Relaxed structures: P4/nmm BiOCl(001) on F-43m ZnTe(100)

5 cells of BiOCl(001) on 4 of ZnTe(100), with [2-10] along [01-1]; the film is strained by −1.1% and −1.1% in the plane and +1.9% along its normal. The learned potential PET-MAD placed the film on the substrate, for up to three pairs of terminations. DFT then relaxed up to 6 Å on each side of the interface, with the rest of the substrate held and the rest of the film rigid, and the same atoms of each slab alone.

The interface (30 Bi, 30 Cl, 30 O, 24 Te and 24 Zn atoms), relaxed in r2SCAN+rVV10:
138
Lattice="0 8.606 0 -8.606 0 0 0 0 53.76" pbc="T T F"
Zn -0.003 0.005 7.434
Zn -4.306 4.308 7.434
Te -4.299 1.874 7.478
Te -8.604 2.439 7.482
Te -8.602 6.177 7.478
Te -4.301 6.742 7.482
Zn -6.45 2.152 9.071
Zn -2.15 2.154 9.073
Zn -6.452 6.457 9.073
Zn -2.147 6.455 9.071
Te -6.468 0.002 10.609
Te -2.138 0 10.609
Te -6.441 4.303 10.609
Te -2.165 4.304 10.609
Zn -4.303 0 12.134
Zn 0 0 12.134
Zn -4.303 4.303 12.134
Zn 0 4.303 12.134
Te -4.303 2.151 13.655
Te 0 2.151 13.655
Te -4.303 6.455 13.655
Te 0 6.455 13.655
Zn -6.455 2.151 15.176
Zn -2.151 2.151 15.176
Zn -6.455 6.455 15.176
Zn -2.151 6.455 15.176
Te -6.455 0 16.698
Te -2.151 0 16.698
Te -6.455 4.303 16.698
Te -2.151 4.303 16.698
Zn -4.303 0 18.219
Zn 0 0 18.219
Zn -4.303 4.303 18.219
Zn 0 4.303 18.219
Te -4.278 2.138 19.724
Te -0.026 2.165 19.724
Te -0.019 6.44 19.74
Te -4.284 6.468 19.74
Zn -6.455 2.152 21.2
Zn -6.455 6.453 21.239
Zn -2.152 2.152 21.307
Zn -2.151 6.454 21.322
Te -6.687 0.021 22.78
Te -6.223 4.282 22.782
Te -1.81 0.01 22.892
Te -2.493 4.293 22.894
Zn -4.255 0.101 23.112
Zn -0.049 4.198 23.125
Cl -3.91 1.299 26.104
Cl -0.368 3.022 26.101
Cl -5.551 4.776 26.25
Cl -2.138 6.462 26.181
Cl -7.332 8.15 26.251
Bi -1.277 0.426 27.541
Bi -3.002 3.894 27.541
Bi -6.441 2.16 27.554
Bi -8.16 5.607 27.569
Bi -4.724 7.319 27.568
O -5.581 0.447 28.825
O -8.171 1.3 28.81
O -2.139 2.16 28.798
O -4.714 3.02 28.811
O -7.302 3.873 28.824
O -1.279 4.737 28.816
O -3.852 5.601 28.823
O -6.442 6.463 28.838
O -0.426 7.325 28.823
O -2.999 8.189 28.817
Bi -3.854 1.305 30.082
Bi -0.424 3.015 30.082
Bi -5.581 4.735 30.093
Bi -2.139 6.463 30.093
Bi -7.303 8.191 30.093
Cl -1.278 0.439 31.436
Cl -6.442 2.16 31.436
Cl -2.999 3.881 31.436
Cl -8.163 5.603 31.436
Cl -4.721 7.324 31.436
Cl -3.86 1.302 33.667
Cl -0.417 3.023 33.667
Cl -5.581 4.744 33.667
Cl -2.138 6.465 33.667
Cl -7.302 8.187 33.667
Bi -1.281 0.441 35.02
Bi -6.445 2.162 35.02
Bi -3.002 3.884 35.02
Bi -8.166 5.605 35.02
Bi -4.723 7.326 35.02
O -5.584 0.44 36.296
O -8.166 1.301 36.295
O -2.141 2.162 36.296
O -4.724 3.022 36.295
O -7.305 3.883 36.296
O -1.282 4.743 36.295
O -3.863 5.604 36.296
O -6.445 6.465 36.295
O -0.42 7.325 36.296
O -3.003 8.186 36.295
Bi -3.86 1.302 37.57
Bi -0.417 3.023 37.57
Bi -5.581 4.745 37.57
Bi -2.139 6.466 37.57
Bi -7.302 8.187 37.57
Cl -1.278 0.439 38.925
Cl -6.442 2.16 38.925
Cl -2.999 3.881 38.925
Cl -8.163 5.603 38.925
Cl -4.721 7.324 38.925
Cl -3.86 1.302 41.156
Cl -0.417 3.023 41.156
Cl -5.581 4.744 41.156
Cl -2.138 6.465 41.156
Cl -7.302 8.187 41.156
Bi -1.283 0.446 42.513
Bi -6.447 2.167 42.513
Bi -3.005 3.888 42.513
Bi -8.168 5.609 42.513
Bi -4.726 7.331 42.513
O -5.585 0.444 43.781
O -8.167 1.304 43.779
O -2.143 2.165 43.781
O -4.725 3.025 43.779
O -7.307 3.886 43.781
O -1.282 4.746 43.779
O -3.864 5.607 43.781
O -6.446 6.467 43.779
O -0.422 7.328 43.781
O -3.004 8.188 43.779
Bi -3.864 1.304 45.05
Bi -0.422 3.025 45.05
Bi -5.586 4.746 45.05
Bi -2.143 6.467 45.05
Bi -7.307 8.188 45.05
Cl -1.28 0.443 46.448
Cl -6.443 2.164 46.448
Cl -3.001 3.885 46.448
Cl -8.165 5.607 46.448
Cl -4.722 7.328 46.448

The strained slab of P4/nmm BiOCl(001) alone (30 Bi, 30 Cl and 30 O atoms), relaxed in r2SCAN+rVV10:
90
Lattice="0 8.606 0 -8.606 0 0 0 0 33.6" pbc="T T F"
Cl -3.857 1.298 6.649
Cl -0.415 3.019 6.648
Cl -5.578 4.742 6.649
Cl -2.135 6.462 6.649
Cl -7.298 8.184 6.648
Bi -1.278 0.439 8.045
Bi -6.442 2.16 8.046
Bi -2.999 3.881 8.047
Bi -8.162 5.602 8.046
Bi -4.719 7.324 8.046
O -5.58 0.44 9.316
O -8.162 1.3 9.315
O -2.138 2.16 9.316
O -4.72 3.021 9.316
O -7.302 3.882 9.316
O -1.277 4.742 9.316
O -3.859 5.603 9.317
O -6.441 6.464 9.315
O -0.417 7.324 9.316
O -2.998 8.184 9.316
Bi -3.86 1.302 10.583
Bi -0.418 3.024 10.583
Bi -5.582 4.744 10.582
Bi -2.138 6.465 10.583
Bi -7.302 8.187 10.582
Cl -1.273 0.437 11.941
Cl -6.436 2.158 11.941
Cl -2.994 3.879 11.941
Cl -8.158 5.601 11.941
Cl -4.715 7.322 11.941
Cl -3.854 1.3 14.171
Cl -0.412 3.021 14.171
Cl -5.575 4.742 14.171
Cl -2.133 6.463 14.171
Cl -7.297 8.185 14.171
Bi -1.276 0.439 15.524
Bi -6.439 2.16 15.524
Bi -2.997 3.882 15.524
Bi -8.161 5.603 15.524
Bi -4.718 7.324 15.524
O -5.579 0.438 16.8
O -8.161 1.299 16.8
O -2.136 2.159 16.8
O -4.719 3.02 16.8
O -7.3 3.881 16.8
O -1.276 4.741 16.8
O -3.857 5.602 16.8
O -6.44 6.463 16.8
O -0.415 7.323 16.8
O -2.997 8.184 16.8
Bi -3.855 1.3 18.075
Bi -0.412 3.021 18.075
Bi -5.576 4.743 18.075
Bi -2.133 6.464 18.075
Bi -7.297 8.185 18.075
Cl -1.273 0.437 19.429
Cl -6.436 2.158 19.429
Cl -2.994 3.879 19.429
Cl -8.158 5.601 19.429
Cl -4.715 7.322 19.429
Cl -3.854 1.3 21.66
Cl -0.412 3.021 21.66
Cl -5.575 4.742 21.66
Cl -2.133 6.463 21.66
Cl -7.297 8.185 21.66
Bi -1.278 0.444 23.017
Bi -6.442 2.165 23.017
Bi -2.999 3.886 23.017
Bi -8.163 5.607 23.017
Bi -4.721 7.329 23.017
O -5.58 0.442 24.285
O -8.162 1.302 24.283
O -2.138 2.163 24.285
O -4.72 3.023 24.283
O -7.301 3.884 24.285
O -1.277 4.744 24.283
O -3.859 5.605 24.285
O -6.441 6.465 24.283
O -0.416 7.326 24.285
O -2.998 8.187 24.283
Bi -3.859 1.302 25.554
Bi -0.417 3.023 25.554
Bi -5.58 4.744 25.554
Bi -2.138 6.465 25.554
Bi -7.301 8.186 25.554
Cl -1.274 0.441 26.952
Cl -6.438 2.162 26.952
Cl -2.996 3.883 26.952
Cl -8.159 5.604 26.952
Cl -4.717 7.326 26.952

The interface (30 Bi, 30 Cl, 30 O, 24 Te and 24 Zn atoms), relaxed in r2SCAN+rVV10:
138
Lattice="0 8.606 0 -8.606 0 0 0 0 56" pbc="T T F"
Te -4.298 2.135 6.876
Te -8.601 6.438 6.876
Zn -5.872 2.158 8.802
Zn -2.727 2.161 8.807
Zn -7.03 6.464 8.807
Zn -1.569 6.461 8.802
Te -6.455 0.009 10.198
Te -2.15 0.004 10.196
Te -6.453 4.307 10.196
Te -2.152 4.312 10.198
Zn 0 0.021 11.737
Zn -8.605 4.281 11.734
Zn -4.303 4.324 11.737
Zn -4.302 8.584 11.734
Te -4.303 2.151 13.248
Te 0 2.151 13.248
Te -4.303 6.455 13.248
Te 0 6.455 13.248
Zn -6.455 2.151 14.77
Zn -2.151 2.151 14.77
Zn -6.455 6.455 14.77
Zn -2.151 6.455 14.77
Te -6.455 0 16.291
Te -2.151 0 16.291
Te -6.455 4.303 16.291
Te -2.151 4.303 16.291
Zn -4.303 0 17.812
Zn 0 0 17.812
Zn -4.303 4.303 17.812
Zn 0 4.303 17.812
Te -4.303 2.151 19.334
Te 0 2.151 19.334
Te -4.303 6.455 19.334
Te 0 6.455 19.334
Zn -6.434 2.144 20.849
Zn -2.171 2.151 20.849
Zn -6.476 6.457 20.851
Zn -2.13 6.464 20.851
Te -2.121 0.007 22.393
Te -6.486 4.299 22.377
Te -2.178 4.307 22.375
Te -6.433 8.605 22.394
Zn -8.571 0.598 23.808
Zn -0.04 3.737 23.788
Zn -4.341 4.874 23.771
Zn -4.267 8.018 23.785
Te -0.011 2.182 25.725
Te -4.298 6.436 25.699
Cl -4.513 2.295 28.822
Cl -1.076 4.044 28.846
Cl -7.949 0.532 28.869
Cl -6.261 5.723 28.86
Cl -2.765 7.487 28.87
Bi -1.934 1.431 30.228
Bi -7.093 3.162 30.227
Bi -3.649 4.875 30.23
Bi -0.209 6.597 30.232
Bi -5.376 8.321 30.233
O -3.652 0.579 31.495
O -6.231 1.434 31.493
O -0.21 2.296 31.495
O -2.795 3.16 31.492
O -5.374 4.014 31.491
O -7.954 4.872 31.502
O -1.935 5.736 31.502
O -4.512 6.598 31.497
O -7.091 7.457 31.503
O -1.071 8.324 31.502
Bi -7.957 0.576 32.764
Bi -4.514 2.296 32.764
Bi -1.069 4.015 32.765
Bi -6.233 5.739 32.766
Bi -2.791 7.458 32.765
Cl -1.932 1.435 34.12
Cl -7.095 3.156 34.12
Cl -3.653 4.877 34.12
Cl -0.21 6.598 34.12
Cl -5.374 8.32 34.12
Cl -7.955 0.577 36.35
Cl -4.513 2.298 36.35
Cl -1.071 4.019 36.35
Cl -6.234 5.74 36.35
Cl -2.792 7.461 36.35
Bi -1.935 1.437 37.703
Bi -7.098 3.158 37.703
Bi -3.656 4.88 37.703
Bi -0.213 6.601 37.703
Bi -5.377 8.322 37.703
O -3.656 0.576 38.979
O -6.237 1.436 38.979
O -0.214 2.297 38.979
O -2.795 3.158 38.979
O -5.377 4.018 38.979
O -7.958 4.879 38.979
O -1.935 5.739 38.979
O -4.516 6.6 38.979
O -7.099 7.461 38.979
O -1.074 8.321 38.979
Bi -7.956 0.577 40.253
Bi -4.513 2.298 40.253
Bi -1.071 4.019 40.253
Bi -6.235 5.741 40.253
Bi -2.792 7.462 40.253
Cl -1.932 1.435 41.608
Cl -7.095 3.156 41.608
Cl -3.653 4.877 41.608
Cl -0.21 6.598 41.608
Cl -5.374 8.32 41.608
Cl -7.955 0.577 43.839
Cl -4.513 2.298 43.839
Cl -1.071 4.019 43.839
Cl -6.234 5.74 43.839
Cl -2.792 7.461 43.839
Bi -1.937 1.442 45.196
Bi -7.101 3.163 45.196
Bi -3.658 4.884 45.196
Bi -0.216 6.606 45.196
Bi -5.379 8.327 45.196
O -3.657 0.579 46.462
O -6.239 1.44 46.464
O -0.215 2.3 46.462
O -2.796 3.161 46.464
O -5.378 4.021 46.462
O -7.96 4.882 46.464
O -1.936 5.742 46.462
O -4.518 6.603 46.464
O -7.1 7.463 46.462
O -1.075 8.324 46.464
Bi -7.96 0.578 47.733
Bi -4.518 2.3 47.733
Bi -1.075 4.021 47.733
Bi -6.239 5.742 47.733
Bi -2.797 7.463 47.733
Cl -1.933 1.439 49.131
Cl -7.097 3.16 49.131
Cl -3.654 4.881 49.131
Cl -0.212 6.603 49.131
Cl -5.376 8.324 49.131
